Relaxed structures: Fm-3m CrN(100) on P3121 Te(10-10)

3 cells of CrN(100) on 2 of Te(10-10), with [01-1] along [0001]; the film is strained by +3.2% and −0.2% in the plane and −1.6% along its normal. The learned potential PET-MAD placed the film on the substrate, for up to three pairs of terminations. DFT then relaxed up to 6 Å on each side of the interface, with the rest of the substrate held and the rest of the film rigid, and the same atoms of each slab alone.

The strained slab of Fm-3m CrN(100) alone (66 Cr and 66 N atoms), relaxed in r2SCAN+rVV10:
132
Lattice="0 5.9503 0 -8.9331 0 0 0 0 33.6" pbc="T T F"
Cr -8.39 1.422 6.622
Cr -5.412 1.422 6.622
Cr -2.435 1.422 6.622
N -6.901 2.956 6.569
N -3.924 2.956 6.569
N -0.946 2.956 6.569
Cr -8.39 4.397 6.622
Cr -5.412 4.397 6.622
Cr -2.435 4.397 6.622
N -6.901 5.932 6.569
N -3.924 5.932 6.569
N -0.946 5.932 6.569
Cr -6.901 0.049 8.605
Cr -3.923 0.049 8.605
Cr -0.946 0.049 8.605
N -8.39 1.583 8.583
N -5.412 1.583 8.583
N -2.435 1.583 8.583
Cr -6.901 3.024 8.605
Cr -3.924 3.024 8.605
Cr -0.946 3.024 8.605
N -8.39 4.559 8.583
N -5.412 4.559 8.583
N -2.435 4.559 8.583
N -6.901 0.178 10.678
N -3.923 0.178 10.678
N -0.946 0.178 10.678
Cr -8.39 1.661 10.677
Cr -5.412 1.661 10.677
Cr -2.434 1.661 10.677
N -6.901 3.154 10.678
N -3.923 3.154 10.678
N -0.946 3.154 10.678
Cr -8.39 4.637 10.677
Cr -5.412 4.637 10.677
Cr -2.434 4.637 10.677
Cr -6.901 0.278 12.723
Cr -3.923 0.278 12.723
Cr -0.945 0.278 12.723
N -8.389 1.766 12.723
N -5.412 1.766 12.723
N -2.434 1.766 12.723
Cr -6.901 3.253 12.723
Cr -3.923 3.253 12.723
Cr -0.945 3.253 12.723
N -8.389 4.741 12.723
N -5.412 4.741 12.723
N -2.434 4.741 12.723
N -6.901 0.386 14.761
N -3.923 0.386 14.761
N -0.945 0.386 14.761
Cr -8.389 1.873 14.761
Cr -5.412 1.873 14.761
Cr -2.434 1.873 14.761
N -6.901 3.361 14.761
N -3.923 3.361 14.761
N -0.945 3.361 14.761
Cr -8.389 4.849 14.761
Cr -5.412 4.849 14.761
Cr -2.434 4.849 14.761
Cr -6.901 0.494 16.8
Cr -3.923 0.494 16.8
Cr -0.945 0.494 16.8
N -8.389 1.981 16.8
N -5.412 1.981 16.8
N -2.434 1.981 16.8
Cr -6.901 3.469 16.8
Cr -3.923 3.469 16.8
Cr -0.945 3.469 16.8
N -8.389 4.956 16.8
N -5.412 4.956 16.8
N -2.434 4.956 16.8
N -6.901 0.601 18.839
N -3.923 0.601 18.839
N -0.945 0.601 18.839
Cr -8.389 2.089 18.839
Cr -5.412 2.089 18.839
Cr -2.434 2.089 18.839
N -6.901 3.577 18.839
N -3.923 3.577 18.839
N -0.945 3.577 18.839
Cr -8.389 5.064 18.839
Cr -5.412 5.064 18.839
Cr -2.434 5.064 18.839
Cr -6.901 0.709 20.877
Cr -3.923 0.709 20.877
Cr -0.945 0.709 20.877
N -8.389 2.197 20.877
N -5.412 2.197 20.877
N -2.434 2.197 20.877
Cr -6.901 3.684 20.877
Cr -3.923 3.684 20.877
Cr -0.945 3.684 20.877
N -8.389 5.172 20.877
N -5.412 5.172 20.877
N -2.434 5.172 20.877
N -6.901 0.817 22.916
N -3.923 0.817 22.916
N -0.945 0.817 22.916
Cr -8.389 2.304 22.916
Cr -5.412 2.304 22.916
Cr -2.434 2.304 22.916
N -6.901 3.792 22.916
N -3.923 3.792 22.916
N -0.945 3.792 22.916
Cr -8.389 5.28 22.916
Cr -5.412 5.28 22.916
Cr -2.434 5.28 22.916
Cr -6.901 0.925 24.955
Cr -3.923 0.925 24.955
Cr -0.945 0.925 24.955
N -8.389 2.412 24.955
N -5.412 2.412 24.955
N -2.434 2.412 24.955
Cr -6.901 3.9 24.955
Cr -3.923 3.9 24.955
Cr -0.945 3.9 24.955
N -8.389 5.387 24.955
N -5.412 5.387 24.955
N -2.434 5.387 24.955
N -6.901 1.032 26.993
N -3.923 1.032 26.993
N -0.945 1.032 26.993
Cr -8.389 2.52 26.993
Cr -5.412 2.52 26.993
Cr -2.434 2.52 26.993
N -6.901 4.008 26.993
N -3.923 4.008 26.993
N -0.945 4.008 26.993
Cr -8.389 5.495 26.993
Cr -5.412 5.495 26.993
Cr -2.434 5.495 26.993
